Relaxed structures from a DFT study of aniline adsorbed on bare α-quartz SiO2(0001), closed by siloxane bridges

They can include metastable forms and reference structures, such as a clean host or a free molecule. Learned potentials proposed many of the starting structures, and made any amorphous part.

A slab (C6H21NO77Si35), relaxed in r2SCAN+rVV10 with the first 56 atoms held:
140
Lattice="12.8783 0 0 -6.4392 11.153 0 0 0 29" pbc="T T F"
O 4.898 0.035 5
H 0.004 0.703 5.009
O 0.299 1.628 5
H 8.283 2.296 5.009
O 8.578 3.221 5
H 3.683 3.89 5.009
O 3.978 4.815 5
H -0.916 5.483 5.009
O -0.621 6.408 5
H 7.363 7.076 5.009
O 7.658 8.001 5
H 2.764 8.669 5.009
O 3.058 9.595 5
H -1.836 10.263 5.009
H 6.634 0.006 5.192
H 2.035 1.599 5.192
H 10.314 3.192 5.192
H 5.714 4.786 5.192
H 1.115 6.379 5.192
H -3.485 7.972 5.192
H 4.794 9.565 5.192
O 7.541 0.274 5.441
O 2.942 1.867 5.441
O -1.658 3.46 5.441
O 6.621 5.053 5.441
O 2.022 6.647 5.441
O -2.578 8.24 5.441
O 5.701 9.833 5.441
Si 4.106 0.968 6.098
Si -0.493 2.562 6.098
Si 7.786 4.155 6.098
Si 3.187 5.748 6.098
Si -1.413 7.341 6.098
Si 6.866 8.935 6.098
Si 2.267 10.528 6.098
O 9.677 0.513 6.697
O 5.077 2.107 6.697
O 0.478 3.7 6.697
O 8.757 5.293 6.697
O 4.157 6.887 6.697
O -0.442 8.48 6.697
O -5.042 10.073 6.697
O -0.869 1.538 7.291
O 7.41 3.131 7.291
O 2.81 4.724 7.291
O -1.789 6.317 7.291
O 6.49 7.911 7.291
O 1.891 9.504 7.291
O -2.709 11.097 7.291
Si 10.744 0.739 7.89
Si 6.144 2.333 7.89
Si 1.545 3.926 7.89
Si -3.054 5.519 7.89
Si 5.224 7.113 7.89
Si 0.625 8.706 7.89
Si -3.974 10.299 7.89
O 6.535 0.877 8.453
O 1.95 2.474 8.454
O 10.221 4.067 8.461
O 5.624 5.66 8.457
O 1.019 7.253 8.459
O -3.571 8.848 8.457
O 4.712 10.441 8.452
O 10.155 1.574 9.135
O 5.555 3.167 9.135
O 0.947 4.758 9.132
O -3.643 6.354 9.134
O 4.635 7.948 9.133
O 0.037 9.541 9.136
O -4.565 11.134 9.134
Si 1.862 1.482 9.715
Si 10.141 3.073 9.721
Si 5.541 4.668 9.718
Si 0.936 6.258 9.719
Si -3.659 7.854 9.717
Si 4.621 9.45 9.716
Si 0.017 11.042 9.717
O 3.291 9.563 10.641
O 7.695 0.268 10.685
O 0.548 1.597 10.662
O 3.105 1.836 10.689
O 8.83 3.174 10.675
O -1.496 3.433 10.693
O 4.23 4.772 10.669
O 6.787 5.019 10.689
O -0.379 6.364 10.668
O 2.177 6.603 10.691
O 7.904 7.958 10.662
O -2.42 8.21 10.695
O 5.858 9.8 10.695
O -1.296 11.137 10.67
Si 7.821 0.319 12.299
Si 0.506 1.433 12.285
Si 3.228 1.914 12.303
Si 8.786 3.022 12.299
Si -1.367 3.507 12.307
Si 4.183 4.622 12.293
Si 6.91 5.097 12.303
Si -0.413 6.219 12.294
Si 2.314 6.695 12.307
Si 7.85 7.809 12.285
Si -2.299 8.284 12.309
Si 3.254 9.405 12.268
Si 5.976 9.884 12.317
Si -1.341 10.991 12.295
O 8.852 1.471 12.722
O 4.259 3.07 12.711
O -0.341 4.667 12.715
O 7.935 6.258 12.709
O 3.359 7.852 12.664
O -1.273 9.443 12.721
O -5.852 11.036 12.694
O 6.501 8.456 12.843
O 1.897 10.044 12.828
O 3.754 0.498 12.858
O 6.368 0.597 12.937
O -0.837 2.091 12.858
O 1.774 2.193 12.933
O 7.442 3.684 12.861
O 10.057 3.777 12.944
O 2.836 5.274 12.854
O 5.457 5.372 12.937
O -1.761 6.871 12.861
O 0.857 6.979 12.933
O -3.756 8.561 12.937
O 4.509 10.198 12.891
N 5.864 9.856 15.553
H 6.172 7.227 15.703
C 4.848 8.921 15.724
H 3.272 10.385 15.733
C 5.139 7.554 15.761
C 3.51 9.327 15.775
H 5.638 10.795 15.84
H 4.363 5.567 15.875
C 4.117 6.623 15.851
C 2.787 7.027 15.9
C 2.494 8.386 15.861
H 1.463 8.72 15.885
H 6.776 9.569 15.873
H 1.992 6.294 15.964

A slab (C6H21NO77Si35), relaxed in r2SCAN+rVV10 with the first 56 atoms held:
140
Lattice="12.8783 0 0 -6.4392 11.153 0 0 0 29" pbc="T T F"
O 4.898 0.035 5
H 0.004 0.703 5.009
O 0.299 1.628 5
H 8.283 2.296 5.009
O 8.578 3.221 5
H 3.683 3.89 5.009
O 3.978 4.815 5
H -0.916 5.483 5.009
O -0.621 6.408 5
H 7.363 7.076 5.009
O 7.658 8.001 5
H 2.764 8.669 5.009
O 3.058 9.595 5
H -1.836 10.263 5.009
H 6.634 0.006 5.192
H 2.035 1.599 5.192
H 10.314 3.192 5.192
H 5.714 4.786 5.192
H 1.115 6.379 5.192
H -3.485 7.972 5.192
H 4.794 9.565 5.192
O 7.541 0.274 5.441
O 2.942 1.867 5.441
O -1.658 3.46 5.441
O 6.621 5.053 5.441
O 2.022 6.647 5.441
O -2.578 8.24 5.441
O 5.701 9.833 5.441
Si 4.106 0.968 6.098
Si -0.493 2.562 6.098
Si 7.786 4.155 6.098
Si 3.187 5.748 6.098
Si -1.413 7.341 6.098
Si 6.866 8.935 6.098
Si 2.267 10.528 6.098
O 9.677 0.513 6.697
O 5.077 2.107 6.697
O 0.478 3.7 6.697
O 8.757 5.293 6.697
O 4.157 6.887 6.697
O -0.442 8.48 6.697
O -5.042 10.073 6.697
O -0.869 1.538 7.291
O 7.41 3.131 7.291
O 2.81 4.724 7.291
O -1.789 6.317 7.291
O 6.49 7.911 7.291
O 1.891 9.504 7.291
O -2.709 11.097 7.291
Si 10.744 0.739 7.89
Si 6.144 2.333 7.89
Si 1.545 3.926 7.89
Si -3.054 5.519 7.89
Si 5.224 7.113 7.89
Si 0.625 8.706 7.89
Si -3.974 10.299 7.89
O 6.55 0.882 8.455
O 1.938 2.471 8.454
O 10.227 4.067 8.455
O 5.622 5.661 8.46
O 1.025 7.253 8.456
O -3.579 8.846 8.459
O 4.709 10.44 8.456
O 10.154 1.573 9.134
O 5.554 3.168 9.134
O 0.954 4.759 9.134
O -3.65 6.352 9.132
O 4.635 7.948 9.134
O 0.038 9.542 9.133
O -4.563 11.134 9.135
Si 1.857 1.482 9.717
Si 10.14 3.075 9.716
Si 5.541 4.667 9.721
Si 0.941 6.26 9.717
Si -3.662 7.852 9.72
Si 4.621 9.448 9.716
Si 0.022 11.044 9.719
O 5.134 0.001 10.647
O 7.698 0.243 10.698
O 0.545 1.578 10.67
O 3.096 1.856 10.686
O 8.827 3.187 10.663
O -1.495 3.429 10.689
O 4.231 4.768 10.675
O 6.784 5.026 10.693
O -0.37 6.365 10.668
O 2.186 6.611 10.687
O 7.901 7.957 10.668
O -2.422 8.199 10.693
O 3.305 9.552 10.659
O 5.86 9.804 10.693
Si 7.818 0.322 12.32
Si 0.5 1.431 12.294
Si 3.223 1.911 12.3
Si 8.785 3.024 12.286
Si -1.371 3.507 12.303
Si 4.186 4.615 12.298
Si 6.912 5.099 12.307
Si -0.416 6.215 12.292
Si 2.31 6.689 12.301
Si 7.865 7.81 12.294
Si -2.286 8.288 12.31
Si 3.252 9.4 12.281
Si 5.98 9.876 12.308
Si -1.344 10.996 12.274
O 8.866 1.474 12.699
O 4.254 3.064 12.72
O -0.341 4.663 12.711
O 7.938 6.259 12.715
O 3.338 7.849 12.705
O -1.242 9.444 12.67
O -5.872 11.035 12.72
O 3.739 0.485 12.834
O 1.902 10.045 12.84
O 6.352 0.633 12.9
O -0.845 2.091 12.858
O 1.77 2.189 12.937
O 7.442 3.683 12.858
O 10.053 3.785 12.933
O 2.842 5.276 12.86
O 5.458 5.37 12.943
O -1.764 6.866 12.853
O 0.858 6.965 12.934
O 6.517 8.463 12.86
O -3.744 8.57 12.935
O 4.523 10.153 12.935
N 7.747 0.221 15.561
H 1.544 8.732 15.656
C 0.522 9.088 15.732
C 0.269 10.462 15.725
H 5.174 0.815 15.779
H -0.307 7.121 15.817
C -0.525 8.183 15.816
C -1.057 10.903 15.799
H 2.217 11.047 15.848
H 7.555 1.153 15.891
H -2.657 7.911 15.948
C -1.843 8.623 15.889
C -2.098 9.99 15.879
H -3.119 10.352 15.923

A slab (C6H21NO77Si35), relaxed in r2SCAN+rVV10 with the first 56 atoms held:
140
Lattice="12.8783 0 0 -6.4392 11.153 0 0 0 29" pbc="T T F"
O 4.898 0.035 5
H 0.004 0.703 5.009
O 0.299 1.628 5
H 8.283 2.296 5.009
O 8.578 3.221 5
H 3.683 3.89 5.009
O 3.978 4.815 5
H -0.916 5.483 5.009
O -0.621 6.408 5
H 7.363 7.076 5.009
O 7.658 8.001 5
H 2.764 8.669 5.009
O 3.058 9.595 5
H -1.836 10.263 5.009
H 6.634 0.006 5.192
H 2.035 1.599 5.192
H 10.314 3.192 5.192
H 5.714 4.786 5.192
H 1.115 6.379 5.192
H -3.485 7.972 5.192
H 4.794 9.565 5.192
O 7.541 0.274 5.441
O 2.942 1.867 5.441
O -1.658 3.46 5.441
O 6.621 5.053 5.441
O 2.022 6.647 5.441
O -2.578 8.24 5.441
O 5.701 9.833 5.441
Si 4.106 0.968 6.098
Si -0.493 2.562 6.098
Si 7.786 4.155 6.098
Si 3.187 5.748 6.098
Si -1.413 7.341 6.098
Si 6.866 8.935 6.098
Si 2.267 10.528 6.098
O 9.677 0.513 6.697
O 5.077 2.107 6.697
O 0.478 3.7 6.697
O 8.757 5.293 6.697
O 4.157 6.887 6.697
O -0.442 8.48 6.697
O -5.042 10.073 6.697
O -0.869 1.538 7.291
O 7.41 3.131 7.291
O 2.81 4.724 7.291
O -1.789 6.317 7.291
O 6.49 7.911 7.291
O 1.891 9.504 7.291
O -2.709 11.097 7.291
Si 10.744 0.739 7.89
Si 6.144 2.333 7.89
Si 1.545 3.926 7.89
Si -3.054 5.519 7.89
Si 5.224 7.113 7.89
Si 0.625 8.706 7.89
Si -3.974 10.299 7.89
O 6.542 0.881 8.459
O 1.946 2.473 8.455
O 10.22 4.064 8.453
O 5.622 5.66 8.457
O 1.027 7.254 8.455
O -3.577 8.846 8.456
O 4.709 10.44 8.457
O 10.15 1.571 9.132
O 5.556 3.168 9.134
O 0.954 4.761 9.133
O -3.642 6.354 9.135
O 4.636 7.949 9.135
O 0.035 9.541 9.134
O -4.563 11.133 9.135
Si 1.864 1.481 9.716
Si 10.137 3.073 9.715
Si 5.541 4.668 9.719
Si 0.942 6.263 9.718
Si -3.656 7.854 9.719
Si 4.624 9.449 9.719
Si 0.022 11.041 9.72
O 7.704 0.242 10.692
O 0.551 1.583 10.664
O 3.108 1.837 10.686
O 8.819 3.175 10.659
O -1.501 3.426 10.686
O 4.229 4.769 10.67
O 6.783 5.029 10.69
O -0.368 6.378 10.667
O 2.192 6.614 10.683
O 7.91 7.957 10.671
O -2.414 8.217 10.688
O 3.314 9.56 10.671
O 5.868 9.804 10.691
O -1.29 11.145 10.672
Si 7.832 0.321 12.306
Si 0.501 1.436 12.288
Si 3.231 1.913 12.3
Si 8.784 3.03 12.284
Si -1.369 3.51 12.303
Si 4.184 4.622 12.295
Si 6.909 5.099 12.305
Si -0.407 6.212 12.296
Si 2.312 6.695 12.298
Si 7.869 7.804 12.296
Si -2.284 8.281 12.303
Si 3.269 9.402 12.295
Si 5.994 9.878 12.305
Si -1.332 10.992 12.296
O 8.862 1.48 12.709
O 4.257 3.071 12.714
O -0.315 4.654 12.671
O 7.94 6.254 12.714
O 3.347 7.85 12.705
O -1.258 9.441 12.714
O -5.858 11.038 12.717
O -0.856 2.079 12.835
O -1.761 6.862 12.848
O 3.76 0.498 12.858
O 6.378 0.597 12.938
O 1.776 2.187 12.931
O 7.436 3.68 12.851
O 10.051 3.797 12.919
O 2.839 5.281 12.854
O 5.455 5.377 12.937
O 0.86 6.99 12.92
O 6.524 8.464 12.859
O -3.738 8.562 12.937
O 1.926 10.061 12.86
O 4.542 10.158 12.94
H -0.447 1.077 15.503
H 1.213 1.335 15.51
N 0.313 1.65 15.834
H 10.833 2.852 15.789
C 0.098 3.018 15.797
C -1.203 3.535 15.802
H 2.189 3.524 15.796
C 1.175 3.912 15.808
C -1.415 4.906 15.826
H -2.431 5.284 15.82
C 0.951 5.279 15.834
C -0.343 5.791 15.845
H 1.8 5.953 15.841
H -0.51 6.86 15.864

A slab (C6H21NO77Si35), relaxed in r2SCAN+rVV10 with the first 56 atoms held:
140
Lattice="12.8783 0 0 -6.4392 11.153 0 0 0 29" pbc="T T F"
O 4.898 0.035 5
H 0.004 0.703 5.009
O 0.299 1.628 5
H 8.283 2.296 5.009
O 8.578 3.221 5
H 3.683 3.89 5.009
O 3.978 4.815 5
H -0.916 5.483 5.009
O -0.621 6.408 5
H 7.363 7.076 5.009
O 7.658 8.001 5
H 2.764 8.669 5.009
O 3.058 9.595 5
H -1.836 10.263 5.009
H 6.634 0.006 5.192
H 2.035 1.599 5.192
H 10.314 3.192 5.192
H 5.714 4.786 5.192
H 1.115 6.379 5.192
H -3.485 7.972 5.192
H 4.794 9.565 5.192
O 7.541 0.274 5.441
O 2.942 1.867 5.441
O -1.658 3.46 5.441
O 6.621 5.053 5.441
O 2.022 6.647 5.441
O -2.578 8.24 5.441
O 5.701 9.833 5.441
Si 4.106 0.968 6.098
Si -0.493 2.562 6.098
Si 7.786 4.155 6.098
Si 3.187 5.748 6.098
Si -1.413 7.341 6.098
Si 6.866 8.935 6.098
Si 2.267 10.528 6.098
O 9.677 0.513 6.697
O 5.077 2.107 6.697
O 0.478 3.7 6.697
O 8.757 5.293 6.697
O 4.157 6.887 6.697
O -0.442 8.48 6.697
O -5.042 10.073 6.697
O -0.869 1.538 7.291
O 7.41 3.131 7.291
O 2.81 4.724 7.291
O -1.789 6.317 7.291
O 6.49 7.911 7.291
O 1.891 9.504 7.291
O -2.709 11.097 7.291
Si 10.744 0.739 7.89
Si 6.144 2.333 7.89
Si 1.545 3.926 7.89
Si -3.054 5.519 7.89
Si 5.224 7.113 7.89
Si 0.625 8.706 7.89
Si -3.974 10.299 7.89
O 6.546 0.88 8.456
O 1.943 2.471 8.452
O 10.223 4.066 8.459
O 5.625 5.66 8.452
O 1.018 7.25 8.452
O -3.572 8.846 8.455
O 4.703 10.438 8.455
O 10.158 1.574 9.137
O 5.551 3.167 9.132
O 0.957 4.758 9.137
O -3.643 6.354 9.134
O 4.634 7.947 9.135
O 0.041 9.54 9.137
O -4.567 11.132 9.133
Si 1.861 1.48 9.715
Si 10.141 3.074 9.721
Si 5.541 4.669 9.716
Si 0.941 6.261 9.716
Si -3.656 7.855 9.717
Si 4.621 9.447 9.718
Si 0.025 11.042 9.719
O 7.706 0.247 10.691
O 0.54 1.585 10.656
O 3.098 1.835 10.688
O 8.831 3.175 10.672
O -1.494 3.434 10.692
O 4.229 4.785 10.662
O 6.792 5.017 10.679
O -0.369 6.36 10.671
O 2.183 6.63 10.682
O 7.909 7.965 10.665
O -2.412 8.206 10.689
O 3.309 9.554 10.668
O 5.864 9.804 10.688
O -1.289 11.145 10.665
Si 7.826 0.32 12.307
Si 0.507 1.434 12.279
Si 3.236 1.914 12.306
Si 8.781 3.027 12.297
Si -1.371 3.505 12.306
Si 4.193 4.621 12.29
Si 6.912 5.102 12.294
Si -0.412 6.213 12.295
Si 2.316 6.693 12.295
Si 7.868 7.808 12.289
Si -2.286 8.286 12.303
Si 3.266 9.402 12.293
Si 5.992 9.879 12.302
Si -1.337 10.993 12.29
O 8.856 1.476 12.717
O 4.281 3.066 12.673
O -0.341 4.662 12.721
O 7.949 6.256 12.699
O 3.342 7.85 12.708
O -1.254 9.441 12.706
O -5.856 11.038 12.704
O 3.746 0.484 12.839
O 2.837 5.273 12.841
O 6.372 0.597 12.935
O -0.834 2.092 12.858
O 1.773 2.199 12.921
O 7.437 3.688 12.854
O 10.055 3.781 12.94
O 5.459 5.403 12.911
O -1.757 6.871 12.857
O 0.863 6.962 12.94
O 6.522 8.464 12.854
O -3.74 8.566 12.933
O 1.919 10.056 12.855
O 4.538 10.159 12.934
H 1.036 3.253 15.267
H 1.529 4.839 15.297
H 2.516 1.406 15.741
C 2.988 3.506 15.74
N 1.664 3.92 15.689
C 3.311 2.144 15.777
C 4.027 4.442 15.803
H 3.792 5.501 15.785
H 4.862 0.677 15.877
C 4.635 1.737 15.858
C 5.665 2.669 15.906
C 5.347 4.022 15.885
H 6.135 4.766 15.926
H 6.697 2.347 15.959
